Relaxed structures from a DFT study of Hf on Al's site at the antiphase boundary on (110) in NiAl (Pm-3m)

They can include metastable forms and reference structures, such as a clean host or a free molecule. Learned potentials proposed many of the starting structures, and made any amorphous part.

A guest at one site (Al71HfNi72), relaxed in r2SCAN:
144
Lattice="0 8.1003 0 -8.5917 0 0 -1.4319 -2.842 24.3886" pbc="T T T"
Al -7.165 0.415 0.948
Al -4.301 0.417 0.949
Al -1.436 0.416 0.948
Ni -8.595 2.442 0.949
Ni -5.734 2.439 0.949
Ni -2.868 2.442 0.947
Al -7.164 4.466 0.95
Al -4.302 4.465 0.949
Al -1.436 4.467 0.949
Ni -8.595 6.491 0.949
Ni -5.733 6.49 0.948
Ni -2.869 6.492 0.956
Ni -8.595 0.416 2.971
Ni -5.734 0.416 2.973
Ni -2.868 0.414 2.968
Al -7.164 2.442 2.967
Al -4.302 2.441 2.965
Al -1.435 2.442 2.965
Ni -8.595 4.468 2.972
Ni -5.734 4.468 2.973
Ni -2.869 4.465 2.966
Al -7.164 6.493 2.969
Al -4.302 6.493 2.97
Al -1.435 6.493 2.97
Al -7.165 0.418 4.996
Al -4.299 0.422 4.99
Al -1.439 0.422 4.99
Ni -8.594 2.447 4.983
Ni -5.736 2.447 4.984
Ni -2.869 2.447 4.972
Al -7.165 4.475 4.994
Al -4.3 4.472 4.987
Al -1.438 4.471 4.987
Ni -8.598 6.496 4.988
Ni -5.732 6.498 4.988
Ni -2.869 6.496 4.989
Ni -8.605 0.425 7.013
Ni -5.726 0.425 7.012
Ni -2.871 0.429 7.023
Al -7.165 2.449 7.005
Al -1.444 2.45 6.993
Al -4.294 2.451 6.992
Ni -8.604 4.482 7.009
Ni -5.728 4.483 7.008
Ni -2.869 4.486 7.01
Al -7.165 6.501 7.022
Al -4.303 6.501 7.005
Al -1.435 6.502 7.006
Al -7.166 0.385 9.039
Al -4.297 0.417 9.049
Al -1.441 0.418 9.048
Ni -8.602 2.443 9.004
Ni -5.727 2.44 9.003
Ni -2.871 2.436 9.017
Al -7.165 4.488 9.03
Al -4.295 4.454 9.036
Al -1.445 4.454 9.038
Ni -8.633 6.486 9.042
Ni -5.699 6.485 9.041
Ni -2.87 6.484 9.027
Al -4.265 2.427 11.025
Al -1.474 2.428 11.024
Al -7.165 6.5 11.014
Al -4.268 6.481 11.037
Al -1.472 6.482 11.037
Ni -8.661 0.367 11.084
Ni -5.667 0.367 11.083
Ni -2.868 0.391 11.076
Hf -7.165 2.429 11.134
Ni -8.64 4.506 11.054
Ni -5.691 4.505 11.055
Ni -2.87 4.458 11.056
Ni -4.264 -0.399 13.218
Ni -1.472 -0.399 13.219
Ni -7.165 -0.321 13.17
Ni -4.34 3.679 13.173
Ni -1.399 3.679 13.173
Al -8.586 5.722 13.239
Al -5.743 5.722 13.239
Al -2.869 5.661 13.241
Al -8.667 1.612 13.317
Al -5.662 1.612 13.316
Al -2.868 1.65 13.251
Ni -7.166 3.706 13.304
Al -8.597 -0.384 15.221
Al -5.732 -0.385 15.219
Al -2.868 -0.396 15.233
Al -8.616 3.669 15.244
Al -5.713 3.67 15.243
Al -2.869 3.668 15.2
Ni -7.164 5.704 15.24
Ni -4.304 5.691 15.224
Ni -1.434 5.689 15.223
Ni -4.275 1.636 15.263
Ni -1.463 1.635 15.264
Ni -7.164 1.651 15.25
Ni -7.164 -0.427 17.239
Ni -4.299 -0.42 17.254
Ni -1.436 -0.421 17.254
Al -8.599 1.612 17.264
Al -5.73 1.612 17.265
Al -2.868 1.614 17.278
Ni -7.164 3.627 17.255
Ni -4.291 3.636 17.252
Ni -1.444 3.637 17.252
Al -8.598 5.663 17.257
Al -5.731 5.663 17.257
Al -2.868 5.663 17.252
Al -8.593 -0.407 19.272
Al -5.735 -0.407 19.272
Al -2.868 -0.407 19.276
Ni -7.164 1.618 19.277
Ni -4.3 1.618 19.292
Ni -1.436 1.62 19.292
Al -8.598 3.643 19.273
Al -5.73 3.643 19.274
Al -2.868 3.646 19.278
Ni -7.164 5.665 19.279
Ni -4.301 5.671 19.275
Ni -1.435 5.672 19.275
Al -8.597 -2.423 21.296
Al -5.732 -2.423 21.295
Al -2.869 -2.424 21.295
Ni -7.164 -0.395 21.295
Ni -4.302 -0.397 21.294
Ni -1.435 -0.397 21.297
Al -8.594 1.627 21.299
Al -5.735 1.626 21.299
Al -2.869 1.626 21.303
Ni -7.164 3.657 21.297
Ni -4.301 3.652 21.297
Ni -1.436 3.653 21.297
Ni -7.164 -2.427 23.314
Ni -4.301 -2.426 23.314
Ni -1.437 -2.427 23.312
Al -8.595 -0.401 23.317
Al -5.734 -0.401 23.317
Al -2.868 -0.401 23.316
Ni -7.165 1.625 23.316
Ni -4.301 1.624 23.318
Ni -1.436 1.623 23.318
Al -8.596 3.65 23.317
Al -5.732 3.65 23.318
Al -2.869 3.649 23.319

A guest at one site (Al71HfNi72), relaxed in r2SCAN:
144
Lattice="0 8.1003 0 -8.5917 0 0 -1.4319 -2.842 24.3886" pbc="T T T"
Al -7.164 0.418 0.941
Al -4.302 0.418 0.938
Al -1.435 0.418 0.938
Ni -8.594 2.444 0.947
Ni -5.735 2.444 0.948
Ni -2.869 2.444 0.943
Al -7.165 4.468 0.946
Al -4.302 4.469 0.946
Al -1.436 4.469 0.946
Ni -8.594 6.493 0.948
Ni -5.735 6.493 0.949
Ni -2.868 6.494 0.942
Ni -8.594 0.416 2.963
Ni -5.736 0.416 2.964
Ni -2.869 0.416 2.95
Al -7.165 2.446 2.97
Al -4.299 2.443 2.958
Al -1.438 2.443 2.958
Ni -8.598 4.466 2.97
Ni -5.732 4.467 2.97
Ni -2.869 4.466 2.974
Al -7.165 6.489 2.971
Al -4.299 6.492 2.959
Al -1.438 6.492 2.959
Al -7.165 0.423 4.99
Al -4.289 0.423 4.967
Al -1.449 0.422 4.967
Ni -8.611 2.45 4.974
Ni -5.72 2.45 4.973
Ni -2.868 2.454 4.98
Al -7.165 4.473 5.001
Al -4.305 4.473 4.992
Al -1.434 4.473 4.992
Ni -8.611 6.496 4.976
Ni -5.72 6.496 4.976
Ni -2.87 6.489 4.982
Ni -8.631 0.436 6.974
Ni -5.699 0.435 6.974
Ni -2.871 0.434 6.993
Al -4.295 2.449 7.013
Al -1.444 2.448 7.014
Al -7.165 2.482 6.987
Ni -8.627 4.484 7.03
Ni -5.705 4.483 7.03
Ni -2.869 4.487 7.014
Al -7.165 6.471 6.987
Al -4.296 6.509 7.016
Al -1.442 6.51 7.015
Hf -7.165 0.412 9.069
Al -4.257 0.404 9.061
Al -1.481 0.405 9.06
Ni -2.87 2.446 9.053
Ni -8.639 2.487 9.053
Ni -5.692 2.486 9.052
Al -7.166 4.454 9.064
Al -4.27 4.457 9.064
Al -1.468 4.457 9.064
Ni -8.631 6.429 9.058
Ni -5.699 6.428 9.057
Ni -2.868 6.466 9.054
Al -4.292 2.419 11.049
Ni -8.633 0.386 11.139
Ni -5.697 0.385 11.137
Ni -2.868 0.393 11.102
Al -1.448 2.419 11.05
Al -7.165 2.473 11.077
Ni -8.636 4.447 11.082
Ni -5.694 4.447 11.08
Ni -2.87 4.447 11.095
Al -7.165 6.425 11.071
Al -4.29 6.482 11.051
Al -1.448 6.482 11.052
Ni -7.162 -0.374 13.203
Ni -4.292 -0.384 13.234
Ni -1.447 -0.383 13.235
Ni -7.165 3.691 13.209
Ni -4.3 3.668 13.211
Ni -1.439 3.667 13.211
Al -8.608 5.696 13.25
Al -5.72 5.695 13.249
Al -8.6 1.647 13.264
Al -5.728 1.647 13.263
Al -2.868 1.637 13.253
Al -2.868 5.688 13.253
Al -8.594 -0.387 15.218
Al -5.734 -0.387 15.219
Al -2.868 -0.385 15.23
Ni -7.164 1.637 15.24
Ni -4.299 1.642 15.239
Ni -1.438 1.641 15.239
Al -8.596 3.665 15.218
Al -5.733 3.665 15.218
Al -2.868 3.663 15.219
Ni -7.164 5.684 15.225
Ni -4.298 5.689 15.239
Ni -1.438 5.689 15.238
Ni -7.164 -0.416 17.24
Ni -4.3 -0.413 17.246
Ni -1.434 -0.412 17.247
Ni -7.164 3.635 17.243
Ni -4.302 3.639 17.239
Ni -1.434 3.639 17.24
Al -8.596 1.618 17.257
Al -5.732 1.618 17.258
Al -2.868 1.62 17.26
Al -8.595 5.668 17.253
Al -5.734 5.668 17.254
Al -2.868 5.668 17.258
Al -8.594 -0.403 19.268
Al -5.733 -0.402 19.268
Al -2.869 -0.402 19.27
Ni -7.164 1.625 19.28
Ni -4.301 1.622 19.279
Ni -1.435 1.622 19.278
Al -8.596 3.648 19.267
Al -5.732 3.648 19.267
Al -2.869 3.647 19.266
Ni -7.164 5.674 19.274
Ni -4.301 5.673 19.275
Ni -1.436 5.673 19.276
Al -8.596 -2.422 21.29
Al -5.734 -2.422 21.29
Al -2.868 -2.422 21.29
Ni -7.165 -0.394 21.291
Ni -4.301 -0.397 21.293
Ni -1.436 -0.396 21.291
Al -8.596 1.629 21.294
Al -5.732 1.628 21.294
Al -2.869 1.627 21.293
Ni -7.164 3.655 21.29
Ni -4.3 3.655 21.292
Ni -1.438 3.654 21.29
Ni -7.166 -2.424 23.306
Ni -4.3 -2.423 23.302
Ni -1.435 -2.422 23.306
Al -8.596 -0.397 23.312
Al -5.734 -0.399 23.313
Al -2.868 -0.398 23.313
Ni -7.164 1.626 23.309
Ni -4.3 1.627 23.316
Ni -1.436 1.627 23.309
Al -8.596 3.651 23.312
Al -5.734 3.652 23.313
Al -2.867 3.652 23.313

A guest at one site (Al71HfNi72), relaxed in r2SCAN:
144
Lattice="0 8.1003 0 -8.5917 0 0 -1.4319 -2.842 24.3886" pbc="T T T"
Al -7.165 0.414 0.944
Al -4.298 0.418 0.932
Al -1.44 0.418 0.933
Ni -8.595 2.443 0.938
Ni -5.736 2.444 0.938
Ni -2.868 2.444 0.922
Al -7.165 4.473 0.944
Al -4.298 4.469 0.933
Al -1.44 4.469 0.932
Ni -8.599 6.493 0.944
Ni -5.73 6.495 0.944
Ni -2.869 6.494 0.95
Al -4.287 2.443 2.934
Al -1.452 2.442 2.935
Ni -8.613 0.414 2.953
Ni -5.717 0.414 2.953
Ni -2.871 0.408 2.965
Al -7.165 2.442 2.959
Ni -8.612 4.468 2.952
Ni -5.719 4.468 2.951
Ni -2.869 4.475 2.965
Al -7.166 6.494 2.97
Al -4.305 6.492 2.962
Al -1.434 6.493 2.962
Ni -8.633 2.448 4.931
Ni -5.698 2.447 4.932
Al -7.166 0.39 4.963
Al -4.296 0.429 4.998
Al -1.443 0.429 4.998
Ni -2.872 2.447 4.957
Al -7.166 4.509 4.961
Al -4.298 4.467 4.997
Al -1.442 4.467 4.998
Ni -8.627 6.5 4.992
Ni -5.705 6.5 4.992
Ni -2.869 6.497 4.979
Ni -8.639 0.383 7.042
Ni -5.693 0.382 7.04
Ni -2.87 0.415 7.041
Hf -7.167 2.452 7.016
Al -4.257 2.453 7.025
Al -1.483 2.453 7.024
Ni -8.634 4.536 7.038
Ni -5.7 4.535 7.036
Ni -2.871 4.502 7.038
Al -7.166 6.505 7.027
Al -4.273 6.503 7.026
Al -1.466 6.503 7.026
Al -7.165 0.379 9.106
Al -4.296 0.409 9.08
Al -1.443 0.409 9.081
Ni -8.632 2.427 9.106
Ni -5.7 2.426 9.105
Ni -2.868 2.429 9.088
Al -4.297 4.449 9.075
Al -1.442 4.45 9.076
Al -7.165 4.486 9.109
Ni -8.624 6.482 9.062
Ni -5.706 6.482 9.062
Ni -2.87 6.48 9.074
Al -7.165 6.477 11.045
Ni -8.611 0.393 11.102
Ni -5.717 0.393 11.101
Ni -2.87 0.393 11.093
Al -7.165 2.425 11.053
Al -4.29 2.428 11.078
Al -1.449 2.427 11.079
Ni -8.613 4.447 11.098
Ni -5.716 4.447 11.098
Ni -2.868 4.454 11.089
Al -4.303 6.478 11.058
Al -1.436 6.479 11.058
Ni -7.164 -0.379 13.208
Ni -4.301 -0.381 13.219
Ni -1.436 -0.381 13.219
Al -5.731 1.64 13.25
Ni -7.163 3.67 13.209
Ni -4.298 3.672 13.221
Ni -1.439 3.672 13.222
Al -8.594 5.691 13.244
Al -5.733 5.691 13.245
Al -2.867 5.69 13.249
Al -8.596 1.641 13.251
Al -2.868 1.635 13.257
Al -8.594 -0.385 15.215
Al -5.734 -0.386 15.215
Al -2.867 -0.387 15.219
Ni -7.163 1.64 15.23
Ni -4.3 1.639 15.235
Ni -1.435 1.64 15.235
Al -8.594 3.665 15.215
Al -5.733 3.665 15.216
Al -2.868 3.666 15.221
Ni -7.163 5.69 15.23
Ni -4.302 5.691 15.228
Ni -1.433 5.691 15.229
Ni -7.162 -0.412 17.238
Ni -4.3 -0.414 17.236
Ni -1.435 -0.414 17.238
Ni -7.163 3.639 17.239
Ni -4.3 3.636 17.239
Ni -1.434 3.636 17.238
Al -2.868 5.668 17.249
Al -8.594 1.618 17.252
Al -5.732 1.618 17.252
Al -2.869 1.618 17.254
Al -8.596 5.668 17.251
Al -5.731 5.668 17.251
Al -8.595 -0.404 19.262
Al -5.733 -0.403 19.262
Al -2.867 -0.403 19.261
Ni -7.164 1.623 19.272
Ni -4.3 1.622 19.275
Ni -1.435 1.622 19.272
Al -8.596 3.647 19.263
Al -5.731 3.647 19.264
Al -2.869 3.647 19.263
Ni -7.164 5.672 19.27
Ni -4.3 5.672 19.273
Ni -1.437 5.672 19.271
Al -8.596 -2.422 21.287
Al -5.734 -2.422 21.287
Al -2.867 -2.422 21.287
Ni -7.166 -0.396 21.283
Ni -4.3 -0.395 21.278
Ni -1.435 -0.394 21.283
Al -8.596 1.629 21.287
Al -5.734 1.628 21.288
Al -2.867 1.629 21.288
Ni -7.165 3.655 21.284
Ni -4.3 3.655 21.292
Ni -1.436 3.655 21.284
Ni -7.167 -2.424 23.307
Ni -4.3 -2.423 23.298
Ni -1.434 -2.424 23.306
Al -8.596 -0.398 23.305
Al -5.734 -0.398 23.301
Al -2.867 -0.398 23.301
Ni -7.167 1.628 23.307
Ni -4.3 1.627 23.3
Ni -1.434 1.628 23.306
Al -8.596 3.652 23.308
Al -5.733 3.653 23.309
Al -2.868 3.653 23.309

A guest at one site (Al71HfNi72), relaxed in r2SCAN:
144
Lattice="0 8.1003 0 -8.5917 0 0 -1.4319 -2.842 24.3886" pbc="T T T"
Al -7.165 0.386 0.912
Al -4.295 0.424 0.943
Al -1.442 0.424 0.943
Ni -8.63 2.444 0.893
Ni -5.699 2.442 0.893
Ni -2.87 2.444 0.915
Al -7.165 4.5 0.912
Al -4.296 4.462 0.942
Al -1.443 4.462 0.942
Ni -8.626 6.493 0.949
Ni -5.704 6.494 0.948
Ni -2.869 6.494 0.936
Ni -8.635 0.365 2.983
Ni -5.694 0.364 2.98
Ni -2.869 0.398 2.981
Hf -7.165 2.442 2.981
Al -4.255 2.443 2.978
Al -1.483 2.443 2.977
Ni -8.636 4.518 2.981
Ni -5.694 4.518 2.98
Ni -2.869 4.484 2.98
Al -7.164 6.493 2.979
Al -4.273 6.492 2.978
Al -1.465 6.493 2.978
Al -4.296 0.429 5.02
Al -1.443 0.429 5.02
Ni -2.868 2.448 5.039
Al -7.165 4.505 5.05
Al -4.295 4.468 5.02
Al -1.443 4.468 5.019
Ni -8.626 6.498 5.008
Ni -5.704 6.497 5.007
Ni -2.869 6.498 5.019
Al -7.164 0.39 5.05
Ni -8.634 2.449 5.064
Ni -5.697 2.449 5.064
Al -7.165 2.453 7.043
Al -7.165 6.501 7.034
Al -4.305 6.503 7.042
Al -1.434 6.504 7.041
Ni -8.61 0.431 7.066
Ni -5.721 0.431 7.065
Ni -2.87 0.426 7.056
Al -4.287 2.452 7.066
Al -1.452 2.452 7.066
Ni -8.613 4.486 7.065
Ni -5.718 4.486 7.065
Ni -2.869 4.492 7.055
Al -7.165 0.402 9.075
Al -4.3 0.405 9.086
Al -1.439 0.405 9.085
Ni -8.596 2.43 9.067
Ni -5.735 2.431 9.067
Ni -2.87 2.429 9.082
Al -7.165 4.459 9.075
Al -4.298 4.456 9.086
Al -1.441 4.456 9.086
Ni -8.6 6.48 9.063
Ni -5.732 6.48 9.064
Ni -2.869 6.481 9.06
Al -7.165 2.429 11.049
Al -7.165 6.478 11.045
Al -4.301 6.478 11.047
Al -1.438 6.478 11.047
Ni -8.593 0.397 11.082
Ni -5.738 0.396 11.083
Ni -2.868 0.397 11.086
Al -4.304 2.427 11.053
Al -1.434 2.428 11.052
Ni -8.595 4.449 11.08
Ni -5.735 4.448 11.082
Ni -2.869 4.444 11.088
Ni -7.165 -0.378 13.201
Ni -4.3 -0.376 13.2
Ni -1.438 -0.377 13.202
Al -8.595 1.641 13.238
Al -5.733 1.641 13.239
Al -2.869 1.644 13.239
Ni -7.164 3.674 13.203
Ni -4.302 3.674 13.203
Ni -1.435 3.673 13.203
Al -8.596 5.692 13.236
Al -5.731 5.693 13.237
Al -2.869 5.692 13.237
Al -8.596 -0.386 15.203
Al -5.733 -0.386 15.203
Al -2.867 -0.385 15.203
Ni -7.165 1.639 15.219
Ni -4.3 1.638 15.221
Ni -1.436 1.639 15.22
Al -8.596 3.664 15.205
Al -5.732 3.665 15.206
Al -2.869 3.664 15.206
Ni -7.164 5.69 15.218
Ni -4.3 5.69 15.221
Ni -1.436 5.689 15.218
Ni -7.166 -0.415 17.224
Ni -4.299 -0.414 17.22
Ni -1.434 -0.414 17.224
Al -8.596 1.618 17.24
Al -5.734 1.617 17.241
Al -2.867 1.618 17.241
Ni -7.164 3.636 17.225
Ni -4.3 3.637 17.232
Ni -1.435 3.637 17.225
Al -8.596 5.667 17.24
Al -5.734 5.668 17.241
Al -2.867 5.668 17.241
Al -5.734 -0.404 19.246
Al -2.866 -0.403 19.247
Al -8.596 -0.403 19.25
Ni -7.167 1.623 19.264
Ni -4.3 1.622 19.257
Ni -1.433 1.623 19.263
Al -8.596 3.647 19.254
Al -5.733 3.647 19.254
Al -2.867 3.647 19.254
Ni -7.167 5.671 19.264
Ni -4.3 5.672 19.257
Ni -1.433 5.671 19.262
Al -8.597 -2.426 21.283
Al -5.73 -2.423 21.272
Al -2.871 -2.423 21.272
Ni -7.167 -0.395 21.274
Ni -4.3 -0.396 21.259
Ni -1.434 -0.396 21.273
Al -8.596 1.631 21.283
Al -5.73 1.628 21.272
Al -2.871 1.628 21.272
Ni -7.162 3.655 21.279
Ni -4.3 3.654 21.284
Ni -1.438 3.654 21.279
Ni -7.15 -2.427 23.288
Ni -4.301 -2.432 23.298
Ni -1.451 -2.427 23.288
Al -8.596 -0.399 23.299
Al -5.719 -0.398 23.276
Al -2.882 -0.399 23.276
Ni -7.151 1.629 23.288
Ni -4.3 1.634 23.298
Ni -1.45 1.629 23.289
Al -8.597 3.652 23.309
Al -5.736 3.651 23.301
Al -2.865 3.652 23.301

A guest at one site (Al71HfNi72), relaxed in r2SCAN:
144
Lattice="0 8.1003 0 -8.5917 0 0 -1.4319 -2.842 24.3886" pbc="T T T"
Hf -7.165 0.42 0.953
Al -4.255 0.419 0.954
Al -1.482 0.42 0.953
Ni -8.636 2.498 0.957
Ni -5.694 2.498 0.955
Ni -2.869 2.464 0.957
Al -7.165 4.469 0.954
Al -4.272 4.47 0.953
Al -1.466 4.47 0.953
Ni -8.634 6.442 0.958
Ni -5.695 6.442 0.956
Ni -2.869 6.477 0.957
Ni -8.631 0.416 3.043
Ni -5.699 0.415 3.043
Ni -2.868 0.416 3.02
Al -4.296 2.436 2.99
Al -1.442 2.437 2.99
Al -7.164 2.476 3.022
Ni -8.626 4.466 2.989
Ni -5.703 4.466 2.988
Ni -2.869 4.466 3
Al -7.165 6.461 3.021
Al -4.295 6.499 2.989
Al -1.442 6.499 2.99
Al -7.165 0.424 5.026
Al -4.288 0.424 5.049
Al -1.451 0.423 5.049
Ni -8.612 2.452 5.026
Ni -5.718 2.452 5.026
Ni -2.868 2.456 5.015
Al -7.165 4.474 5.016
Al -4.304 4.474 5.025
Al -1.435 4.474 5.025
Ni -8.611 6.496 5.027
Ni -5.719 6.496 5.026
Ni -2.87 6.49 5.014
Al -7.165 2.456 7.035
Al -4.298 2.453 7.046
Al -1.441 2.453 7.046
Ni -8.6 4.483 7.05
Ni -5.731 4.484 7.05
Ni -2.87 4.485 7.046
Al -7.165 6.499 7.034
Al -4.298 6.503 7.045
Al -1.44 6.502 7.045
Ni -8.595 0.434 7.056
Ni -5.736 0.434 7.056
Ni -2.87 0.435 7.071
Al -7.165 0.404 9.078
Al -4.303 0.404 9.081
Al -1.436 0.405 9.081
Ni -8.596 2.429 9.059
Ni -5.735 2.43 9.061
Ni -2.871 2.429 9.066
Al -7.165 4.455 9.074
Al -4.302 4.455 9.074
Al -1.437 4.454 9.074
Ni -8.595 6.479 9.059
Ni -5.735 6.479 9.059
Ni -2.869 6.48 9.064
Al -7.166 2.427 11.043
Al -4.302 2.428 11.044
Al -1.437 2.426 11.043
Al -7.165 6.475 11.042
Al -4.302 6.476 11.042
Al -1.436 6.477 11.041
Ni -8.594 0.395 11.08
Ni -5.734 0.394 11.081
Ni -2.87 0.394 11.085
Ni -8.597 4.445 11.079
Ni -5.734 4.445 11.08
Ni -2.868 4.447 11.074
Ni -7.166 -0.378 13.197
Ni -4.301 -0.381 13.2
Ni -1.436 -0.379 13.197
Al -8.596 1.641 13.233
Al -5.732 1.64 13.234
Al -2.869 1.64 13.234
Ni -7.164 3.672 13.196
Ni -4.3 3.672 13.199
Ni -1.439 3.671 13.196
Al -8.596 5.69 13.231
Al -5.734 5.691 13.232
Al -2.867 5.691 13.23
Al -8.596 -0.386 15.2
Al -5.734 -0.387 15.2
Al -2.866 -0.387 15.2
Ni -7.165 1.639 15.213
Ni -4.3 1.639 15.219
Ni -1.435 1.639 15.213
Al -8.596 3.663 15.199
Al -5.734 3.664 15.2
Al -2.866 3.664 15.201
Ni -7.167 5.689 15.212
Ni -4.3 5.689 15.208
Ni -1.434 5.689 15.212
Ni -7.166 -0.414 17.225
Ni -4.299 -0.415 17.217
Ni -1.433 -0.413 17.224
Al -8.596 1.617 17.237
Al -5.733 1.617 17.237
Al -2.868 1.617 17.238
Ni -7.166 3.635 17.225
Ni -4.299 3.637 17.217
Ni -1.433 3.635 17.223
Al -8.596 5.667 17.234
Al -5.734 5.667 17.229
Al -2.866 5.668 17.229
Al -5.729 -0.402 19.242
Al -2.871 -0.403 19.242
Al -5.73 3.647 19.242
Al -2.87 3.647 19.242
Ni -4.3 5.672 19.239
Al -8.596 -0.4 19.253
Ni -7.162 1.623 19.26
Ni -4.3 1.623 19.265
Ni -1.438 1.622 19.26
Al -8.596 3.644 19.253
Ni -7.167 5.673 19.254
Ni -1.434 5.672 19.254
Al -8.596 -2.422 21.273
Al -5.719 -2.421 21.25
Al -2.882 -2.422 21.251
Ni -7.15 -0.392 21.264
Ni -4.3 -0.387 21.275
Ni -1.451 -0.392 21.264
Al -8.597 1.628 21.284
Al -5.736 1.629 21.275
Al -2.865 1.629 21.275
Ni -4.301 3.647 21.274
Ni -7.15 3.652 21.264
Ni -1.451 3.652 21.265
Ni -7.132 -2.422 23.251
Ni -4.301 -2.422 23.273
Ni -1.469 -2.422 23.251
Al -8.597 -0.364 23.275
Al -5.727 -0.403 23.306
Al -2.874 -0.403 23.307
Ni -7.135 1.628 23.307
Ni -4.3 1.628 23.293
Ni -1.467 1.629 23.307
Al -8.597 3.621 23.275
Al -5.727 3.66 23.307
Al -2.874 3.66 23.307
